Relaxed crystal structures

AuRhTe4 (C2/m), relaxed in r2SCAN+rVV10:
{"group": "C2/m", "cell": {"a": 12.691, "b": 4.029, "c": 7.208, "beta": 124.33}, "sites": [["Au", "2a", 0, 0, 0], ["Rh", "2d", 0, 0.5, 0.5], ["Te", "4i", 0.1216, 0, 0.7912], ["Te", "4i", 0.3533, 0, 0.6496]]}

RhTe2 (Pa-3), relaxed in r2SCAN+rVV10:
{"group": "Pa-3", "cell": {"a": 6.47}, "sites": [["Rh", "4a", 0, 0, 0], ["Te", "8c", 0.3683, 0.3683, 0.3683]]}

RhTe (P63/mmc), relaxed in r2SCAN+rVV10:
{"group": "P6_3/mmc", "cell": {"a": 4.005, "c": 5.685}, "sites": [["Rh", "2a", 0, 0, 0], ["Te", "2c", "1/3", "2/3", 0.25]]}

Rh3Te4 (C2/m), relaxed in r2SCAN+rVV10:
{"group": "C2/m", "cell": {"a": 12.935, "b": 3.962, "c": 6.839, "beta": 119.17}, "sites": [["Rh", "2a", 0, 0, 0], ["Rh", "4i", 0.2651, 0, 0.282], ["Te", "4i", 0.1202, 0, 0.453], ["Te", "4i", 0.366, 0, 0.0211]]}

Rh7Te10 (P-1), relaxed in r2SCAN+rVV10:
{"group": "P-1", "cell": {"a": 8.789, "b": 8.92, "c": 10.465, "alpha": 76.02, "beta": 74.22, "gamma": 78.61}, "sites": [["Rh", "2i", 0.0442, 0.0683, 0.2948], ["Rh", "2i", 0.1004, 0.5993, 0.1032], ["Rh", "2i", 0.157, 0.1336, 0.9144], ["Rh", "2i", 0.2539, 0.2578, 0.4926], ["Rh", "2i", 0.3023, 0.7991, 0.3028], ["Rh", "2i", 0.3638, 0.3302, 0.1139], ["Rh", "2i", 0.4391, 0.4743, 0.6969], ["Te", "2i", 0.0042, 0.7724, 0.2951], ["Te", "2i", 0.0914, 0.3437, 0.3041], ["Te", "2i", 0.1132, 0.8561, 0.8985], ["Te", "2i", 0.1937, 0.4309, 0.9083], ["Te", "2i", 0.206, 0.9684, 0.4962], ["Te", "2i", 0.2928, 0.5403, 0.4994], ["Te", "2i", 0.3155, 0.0548, 0.1016], ["Te", "2i", 0.3963, 0.6297, 0.1059], ["Te", "2i", 0.4019, 0.1687, 0.6969], ["Te", "2i", 0.4812, 0.7556, 0.6953]]}

Rh3Te8 (R-3), relaxed in r2SCAN+rVV10:
{"group": "R-3", "cell": {"a": 9.197, "c": 11.039}, "sites": [["Rh", "9d", 0.5, 0, 0.5], ["Te", "6c", 0, 0, 0.131], ["Te", "18f", -0.0009, 0.2509, 0.3773]]}

Rh5Te8 (P-3m1), relaxed in r2SCAN+rVV10:
{"group": "P-3m1", "cell": {"a": 7.919, "c": 5.528}, "sites": [["Rh", "1a", 0, 0, 0], ["Rh", "1b", 0, 0, 0.5], ["Rh", "3e", 0.5, 0, 0], ["Te", "2d", "1/3", "2/3", 0.2495], ["Te", "6i", 0.1698, 0.8302, 0.7538]]}

Rh9Te16 (P2/m), relaxed in r2SCAN+rVV10:
{"group": "P2/m", "cell": {"a": 8.718, "b": 7.895, "c": 8.745, "beta": 102.93}, "sites": [["Rh", "1a", 0, 0, 0], ["Rh", "2j", 0.5, 0.2427, 0], ["Rh", "2k", 0, 0.2569, 0.5], ["Rh", "2m", 0.2642, 0, 0.2632], ["Rh", "2n", 0.2453, 0.5, 0.2547], ["Te", "2m", 0.0362, 0, 0.7012], ["Te", "2m", 0.4479, 0, 0.7884], ["Te", "2n", 0.0469, 0.5, 0.7123], ["Te", "2n", 0.4596, 0.5, 0.7929], ["Te", "4o", 0.2143, 0.2515, 0.0484], ["Te", "4o", 0.2955, 0.2543, 0.4644]]}

RhAu4 (I4/m), relaxed in r2SCAN+rVV10:
{"group": "I4/m", "cell": {"a": 6.361, "c": 4.069}, "sites": [["Rh", "2a", 0, 0, 0], ["Au", "8h", 0.2024, 0.3979, 0]]}

RhAu8 (I4/mmm), relaxed in r2SCAN+rVV10:
{"group": "I4/mmm", "cell": {"a": 8.633, "c": 4.058}, "sites": [["Rh", "2a", 0, 0, 0], ["Au", "8h", 0.336, 0.336, 0], ["Au", "8i", 0.3306, 0, 0]]}
